Relaxed structures: Fm-3m Cu(110) on Cmc21 BaMgF4(010)

8 cells of Cu(110) on 3 of BaMgF4(010), with [001] along [10-1]; the film is strained by −0.3% and −1.1% in the plane and +0.8% along its normal. The learned potential PET-MAD placed the film on the substrate, for up to three pairs of terminations. DFT then relaxed up to 6 Å on each side of the interface, with the rest of the substrate held and the rest of the film rigid, and the same atoms of each slab alone.

The interface (Ba18Cu80F72Mg18), relaxed in r2SCAN+rVV10:
188
Lattice="4.1085 5.7646 0 -8.217 5.7646 0 0 0 46.08" pbc="T T F"
F -2.054 4.315 6.511
F 2.054 4.315 6.511
F -2.054 10.079 6.511
F -6.163 7.196 6.886
F -2.054 7.196 6.886
F 2.054 7.196 6.886
Ba -4.111 2.891 7.375
Ba -0.003 2.891 7.375
Ba -4.111 8.656 7.375
Mg -6.162 5.606 7.952
Mg -2.054 5.606 7.952
Mg 2.055 5.606 7.952
F -4.109 5.572 8.123
F 0 5.572 8.123
F -4.109 11.337 8.123
F -2.055 3.886 9.033
F 2.054 3.886 9.033
F -2.055 9.651 9.033
F -6.163 6.726 9.584
F -2.054 6.726 9.584
F 2.054 6.726 9.584
F 0.001 2.664 10.413
F -4.108 8.429 10.413
F 0.001 8.429 10.413
Mg -2.053 2.69 10.556
Mg -6.161 8.455 10.556
Mg -2.053 8.455 10.556
Ba -4.109 5.752 11.383
Ba 0 5.752 11.383
Ba -4.109 11.516 11.383
F -2.054 4.199 11.742
F 2.054 4.199 11.742
F -2.054 9.963 11.742
F -2.054 1.515 12.11
F -6.163 7.279 12.11
F -2.054 7.279 12.11
F -4.108 4.397 13.632
F 0 4.397 13.632
F -4.109 10.162 13.632
F 0 1.317 14
F -4.108 7.081 14
F 0 7.081 14
Ba -2.054 2.869 14.359
Ba -6.163 8.634 14.359
Ba -2.054 8.634 14.359
Mg -4.109 5.569 15.185
Mg 0 5.569 15.185
Mg -4.109 11.334 15.185
F -6.163 5.54 15.309
F -2.054 5.54 15.309
F 2.054 5.54 15.309
F -4.109 3.819 16.115
F 0 3.819 16.115
F -4.109 9.584 16.115
F 0 0.937 16.75
F -4.108 6.702 16.75
F 0 6.702 16.75
F -2.054 2.657 17.556
F -6.163 8.422 17.556
F -2.054 8.422 17.556
Mg 0 2.687 17.68
Mg -4.108 8.452 17.68
Mg 0 8.452 17.68
Ba -6.163 5.752 18.506
Ba -2.054 5.752 18.506
Ba 2.054 5.752 18.506
F -4.108 4.199 18.864
F 0 4.199 18.864
F -4.108 9.963 18.864
F 0 1.515 19.233
F -4.108 7.279 19.233
F 0 7.279 19.233
F -6.163 4.397 20.755
F -2.054 4.397 20.755
F 2.054 4.397 20.755
F -6.163 7.081 21.123
F -2.054 7.081 21.123
F 2.054 7.081 21.123
Ba 0 2.861 21.5
Ba -4.108 8.622 21.5
Ba -0.001 8.629 21.495
Mg -6.155 5.569 22.303
Mg -2.063 5.57 22.31
Mg 2.056 5.575 22.302
F -4.108 5.535 22.429
F -4.108 11.319 22.441
F 0 5.545 22.458
F -2.057 3.802 23.215
F 2.078 3.87 23.312
F -2.076 9.6 23.282
F -6.146 6.763 23.82
F -2.068 6.747 23.858
F 2.055 6.739 23.861
F -0.001 2.683 24.674
F -0.003 8.433 24.711
Mg -2.051 2.721 24.842
F -4.104 8.443 24.776
Mg -6.175 8.451 24.887
Mg -2.047 8.46 24.893
Ba 0.027 5.729 25.501
Ba -4.118 11.466 25.483
Ba -4.124 5.756 25.606
F -2.047 4.316 25.868
F -2.061 10.032 25.991
F 2.054 4.216 26.066
F -6.222 7.172 26.318
F -2.044 1.523 26.376
F -2.01 7.181 26.384
Cu -2.028 2.174 28.436
Cu 2.046 3.659 28.454
Cu -6.166 5.043 28.517
Cu -2.019 6.565 28.481
Cu 0.044 0.752 28.635
Cu -4.109 3.619 28.564
Cu -0.003 5.076 28.644
Cu -4.099 7.998 28.565
Cu -4.094 5.804 29.633
Cu 0.011 2.916 29.709
Cu -2.061 4.352 29.677
Cu 2.071 5.798 29.715
Cu 0.027 7.246 29.711
Cu -6.13 7.25 29.713
Cu -2.044 8.686 29.744
Cu -4.111 10.123 29.694
Cu -2.037 2.203 30.947
Cu 0.017 0.759 31.043
Cu -4.097 3.648 31.008
Cu 2.062 3.638 30.964
Cu -6.149 5.091 30.987
Cu 0.008 5.079 31.049
Cu -2.043 6.507 30.958
Cu -4.092 7.955 31.006
Cu -4.094 5.802 32.243
Cu 0.011 2.919 32.268
Cu -2.047 4.354 32.251
Cu 2.067 5.803 32.257
Cu -6.145 7.248 32.264
Cu 0.015 7.25 32.26
Cu -2.042 8.681 32.264
Cu -4.099 10.117 32.254
Cu -2.042 2.198 33.531
Cu -4.095 3.644 33.542
Cu 2.067 3.643 33.535
Cu -6.15 5.081 33.538
Cu -2.042 6.518 33.53
Cu -4.094 7.959 33.543
Cu 0.013 0.754 33.551
Cu 0.011 5.082 33.552
Cu 0.013 2.918 34.816
Cu -2.042 4.36 34.816
Cu -4.096 5.801 34.816
Cu 2.067 5.801 34.816
Cu -6.15 7.242 34.816
Cu 0.013 7.242 34.816
Cu -2.042 8.683 34.816
Cu -4.096 10.124 34.816
Cu 0.012 0.757 36.062
Cu -2.042 2.198 36.062
Cu -4.096 3.639 36.062
Cu 2.066 3.639 36.062
Cu -6.151 5.08 36.062
Cu 0.012 5.08 36.062
Cu -2.042 6.521 36.062
Cu -4.096 7.962 36.062
Cu 0.015 2.917 37.308
Cu -2.04 4.359 37.308
Cu -4.094 5.8 37.308
Cu 2.069 5.8 37.308
Cu -6.148 7.241 37.308
Cu 0.015 7.241 37.308
Cu -2.04 8.682 37.308
Cu -4.094 10.123 37.308
Cu 0.013 0.753 38.604
Cu -2.041 2.194 38.604
Cu -4.095 3.635 38.604
Cu 2.067 3.635 38.604
Cu -6.15 5.077 38.604
Cu 0.013 5.077 38.604
Cu -2.041 6.518 38.604
Cu -4.095 7.959 38.604
Cu 0.012 2.914 39.754
Cu -2.043 4.355 39.754
Cu -4.097 5.796 39.754
Cu 2.066 5.796 39.754
Cu -6.151 7.237 39.754
Cu 0.012 7.237 39.754
Cu -2.043 8.679 39.754
Cu -4.097 10.12 39.754

The strained slab of Fm-3m Cu(110) alone (Cu80), relaxed in r2SCAN+rVV10:
80
Lattice="4.1085 5.7646 0 -8.217 5.7646 0 0 0 25.6" pbc="T T F"
Cu 0.013 0.745 7.157
Cu -2.042 2.186 7.157
Cu -4.096 3.627 7.157
Cu 2.066 3.626 7.157
Cu -6.151 5.067 7.157
Cu 0.012 5.068 7.157
Cu -2.042 6.51 7.157
Cu -4.096 7.951 7.157
Cu 0.012 2.907 8.315
Cu -2.042 4.348 8.315
Cu -4.096 5.789 8.314
Cu 2.067 5.789 8.314
Cu -6.15 7.23 8.314
Cu 0.012 7.23 8.315
Cu -2.042 8.671 8.315
Cu -4.097 10.113 8.315
Cu 0.012 0.745 9.613
Cu -2.042 2.186 9.613
Cu -4.097 3.628 9.613
Cu 2.066 3.628 9.613
Cu -6.151 5.069 9.613
Cu 0.012 5.069 9.613
Cu -2.042 6.51 9.614
Cu -4.097 7.951 9.613
Cu 0.011 2.907 10.871
Cu -2.043 4.348 10.871
Cu -4.097 5.79 10.871
Cu 2.066 5.79 10.871
Cu -6.151 7.231 10.871
Cu 0.012 7.231 10.871
Cu -2.043 8.672 10.871
Cu -4.097 10.113 10.871
Cu 0.011 0.746 12.157
Cu -2.043 2.187 12.157
Cu -4.097 3.628 12.157
Cu 2.066 3.628 12.157
Cu -6.152 5.069 12.157
Cu 0.011 5.069 12.157
Cu -2.043 6.511 12.157
Cu -4.097 7.952 12.157
Cu 0.011 2.908 13.428
Cu -2.043 4.349 13.428
Cu -4.098 5.79 13.428
Cu 2.065 5.79 13.428
Cu -6.152 7.231 13.428
Cu 0.011 7.231 13.428
Cu -2.043 8.672 13.428
Cu -4.098 10.114 13.428
Cu 0.01 0.746 14.674
Cu -2.044 2.187 14.674
Cu -4.098 3.628 14.674
Cu 2.065 3.628 14.674
Cu -6.152 5.069 14.674
Cu 0.01 5.069 14.674
Cu -2.044 6.511 14.674
Cu -4.098 7.952 14.674
Cu 0.013 2.907 15.92
Cu -2.041 4.348 15.92
Cu -4.096 5.789 15.92
Cu 2.067 5.789 15.92
Cu -6.15 7.23 15.92
Cu 0.013 7.23 15.92
Cu -2.041 8.671 15.92
Cu -4.096 10.113 15.92
Cu 0.011 0.742 17.216
Cu -2.043 2.184 17.216
Cu -4.097 3.625 17.216
Cu 2.066 3.625 17.216
Cu -6.151 5.066 17.216
Cu 0.011 5.066 17.216
Cu -2.043 6.507 17.216
Cu -4.097 7.948 17.216
Cu 0.01 2.904 18.367
Cu -2.044 4.345 18.367
Cu -4.099 5.786 18.367
Cu 2.064 5.786 18.367
Cu -6.153 7.227 18.367
Cu 0.01 7.227 18.367
Cu -2.044 8.668 18.367
Cu -4.099 10.109 18.367
